Relaxed surfaces of Te3Bi2 (P-3m1)

Miller indices refer to the conventional cell with roughly a = 4.4 Å, c = 10.7 Å. A slab's termination, or an adsorbate's site, needn't be the most stable one. Unless it was free, the lattice is the bulk crystal's, which may come from another functional.

A (0001) slab (2 Bi and 3 Te atoms), relaxed in r2SCAN+rVV10:
5
Lattice="4.3764 0 0 -2.1882 3.7901 0 0 0 21.9981" pbc="T T F"
Te 0 2.527 7.231
Bi 2.188 1.263 8.949
Te 0 0 10.999
Bi 0 2.527 13.049
Te 2.188 1.263 14.767
